Relaxed structures: Ia-3 La2O3(110) on Fm-3m SrSe(100)

2 cells of La2O3(110) on 9 of SrSe(100), with [1-1-1] along [01-3]; the film is strained by +1.3% and −4.5% in the plane and +1.7% along its normal. The learned potential PET-MAD placed the film on the substrate, for up to three pairs of terminations. DFT then relaxed up to 6 Å on each side of the interface, with the rest of the substrate held and the rest of the film rigid, and the same atoms of each slab alone.

The strained slab of Ia-3 La2O3(110) alone (80 La and 120 O atoms), relaxed in r2SCAN+rVV10:
200
Lattice="4.4203 8.8405 0 -17.681 4.4203 0 0 0 32" pbc="T T F"
La -11.969 6.498 6.697
La -0.919 8.709 6.697
O -1.744 2.864 6.793
O -7.179 5.911 6.767
O 3.871 8.121 6.767
O -8.375 9.495 6.793
O -6.682 1.715 6.942
La -6.162 3.939 6.923
O -10.429 4.795 6.939
La -0.746 5.052 6.947
O 0.622 7.005 6.939
O -13.312 8.345 6.941
La -12.792 10.57 6.923
La -7.376 11.683 6.947
La 0.111 1.512 7.153
O 1.027 3.712 7.176
O -13.316 4.819 7.171
O -2.265 7.029 7.171
La -6.519 8.142 7.153
O -5.604 10.342 7.176
O -4.571 4.334 8.509
La -8.942 5.624 8.506
La 2.108 7.834 8.506
O -11.201 10.964 8.509
O -10.828 7.236 8.58
O 0.222 9.446 8.579
La -2.863 2.678 8.849
O -7.468 3.8 8.813
La -14.983 8.138 8.757
La -9.493 9.309 8.849
La -3.933 10.348 8.757
O -14.098 10.431 8.813
O -15.9 5.911 8.852
O -4.849 8.121 8.852
O -1.138 1.069 9.133
O -1.537 4.732 9.138
O -7.768 7.7 9.133
O -8.167 11.363 9.138
La -14.437 4.142 9.164
La -3.386 6.352 9.164
La -5.916 3.878 10.663
O -9.927 5.109 10.715
O 1.124 7.319 10.715
La -12.547 10.509 10.663
O 1.204 3.691 10.753
O -13.518 8.258 10.788
O -5.427 10.321 10.753
O -2.467 10.468 10.788
La 0.465 1.435 10.925
La -11.62 6.899 10.872
La -6.166 8.065 10.925
La -0.569 9.109 10.872
O -4.006 2.564 11.025
O -13.086 4.979 11.003
O -2.036 7.189 11.003
O -10.636 9.195 11.025
La -11.382 3.196 11.137
La -0.331 5.406 11.137
O -4.927 6.044 11.097
O -11.557 12.675 11.097
O -1.164 0.943 12.631
O -7.794 7.573 12.631
O -7.065 3.926 12.736
La -14.956 8.373 12.696
O -13.695 10.557 12.736
La -3.905 10.583 12.696
O -1.921 4.658 12.817
O -8.551 11.288 12.817
La -14.448 4.327 12.931
La -8.92 5.432 12.929
La -3.398 6.537 12.931
La 2.131 7.642 12.929
O -15.926 6.207 13.045
O -4.875 8.417 13.045
O -10.772 6.934 13.123
O 0.279 9.144 13.123
La -2.883 2.493 13.165
O -10.046 3.288 13.23
O 1.005 5.498 13.23
La -9.514 9.123 13.165
La 0.196 1.058 14.722
La -6.434 7.688 14.722
O -12.943 4.82 14.789
O -1.892 7.03 14.789
O -13.862 8.323 14.849
O -2.811 10.533 14.849
O -4.749 5.898 14.881
O -11.379 12.529 14.881
La -6.213 3.961 14.99
La -0.623 5.037 14.95
La -12.843 10.591 14.99
La -7.254 11.668 14.95
O -4.304 2.614 15.07
O -1.337 2.77 15.102
O -7.869 5.766 15.132
O 3.182 7.976 15.132
O -10.935 9.244 15.07
O -7.967 9.4 15.102
La -11.945 6.969 15.221
La -0.894 9.179 15.221
O -10.074 3.215 16.7
La -14.478 4.529 16.738
O 0.977 5.425 16.7
La -3.427 6.739 16.738
O -16.335 6.144 16.76
O -5.284 8.354 16.76
La -2.842 2.672 17.007
O -1.982 4.936 17.042
O -10.334 7.035 16.973
La -14.998 8.196 17.007
O 0.716 9.245 16.973
La -9.473 9.302 17.007
La -3.947 10.406 17.007
O -8.612 11.566 17.042
O -7.033 3.612 17.253
La -8.888 5.23 17.277
O -13.293 6.545 17.315
La 2.163 7.44 17.277
O -2.243 8.756 17.315
O -13.663 10.242 17.253
La -0.37 5.001 18.793
La -7 11.631 18.793
O -4.346 2.569 18.908
O -1.378 2.723 18.943
O -15.496 3.985 18.883
O -4.446 6.195 18.883
O -10.977 9.2 18.908
O -8.009 9.353 18.943
La 0.529 1.378 19.023
La -6.101 8.008 19.023
O -7.566 6.069 19.135
La -11.691 6.937 19.063
O 3.485 8.279 19.135
La -0.64 9.147 19.063
O 1.545 3.65 19.166
O -10.423 4.939 19.222
O 0.627 7.149 19.222
O -5.085 10.28 19.166
La -5.885 4.281 19.293
La -12.515 10.911 19.293
La -2.8 2.85 20.841
O -13.339 6.484 20.761
O -2.289 8.694 20.761
La -9.431 9.481 20.841
O -1.554 5.041 20.857
O -8.185 11.672 20.857
O -7.436 3.54 20.981
O -14.066 10.171 20.981
La -14.468 4.317 21.073
La -8.9 5.438 21.06
La -3.417 6.527 21.073
La 2.15 7.649 21.06
O -10.383 7.318 21.154
O 0.667 9.528 21.154
O -16.307 5.839 21.289
La -15.037 8.012 21.272
O -5.256 8.049 21.289
La -3.986 10.222 21.272
O -4.534 4.385 21.374
O -11.164 11.015 21.374
La -11.921 6.601 22.839
La -0.87 8.811 22.839
O -1.633 2.793 22.955
O -10.263 4.824 22.973
O -7.423 5.925 22.963
O 0.787 7.034 22.973
O 3.628 8.135 22.963
O -8.263 9.423 22.955
La -0.636 5.081 23.087
La -7.266 11.712 23.087
La -6.143 3.949 23.168
La -12.774 10.579 23.168
O 1.279 3.71 23.282
O -13.386 4.639 23.258
O -2.336 6.849 23.258
O -13.532 8.277 23.278
O -5.351 10.341 23.282
O -2.481 10.488 23.278
La 0.291 1.412 23.501
La -6.34 8.042 23.501
O -4.431 4.506 24.656
O -10.724 7.39 24.663
O 0.326 9.6 24.663
O -11.061 11.136 24.656
La -8.93 5.739 24.804
La 2.12 7.949 24.804
La -2.771 2.689 24.977
La -14.966 8.228 25.02
La -9.401 9.319 24.977
La -3.916 10.439 25.02
O -7.775 3.761 25.103
O -15.571 5.986 25.13
O -4.52 8.196 25.13
O -14.405 10.392 25.103
O -1.51 4.761 25.235
O -8.14 11.391 25.235
O -1.188 1.04 25.276
La -14.307 4.074 25.297
La -3.257 6.284 25.297
O -7.818 7.67 25.276
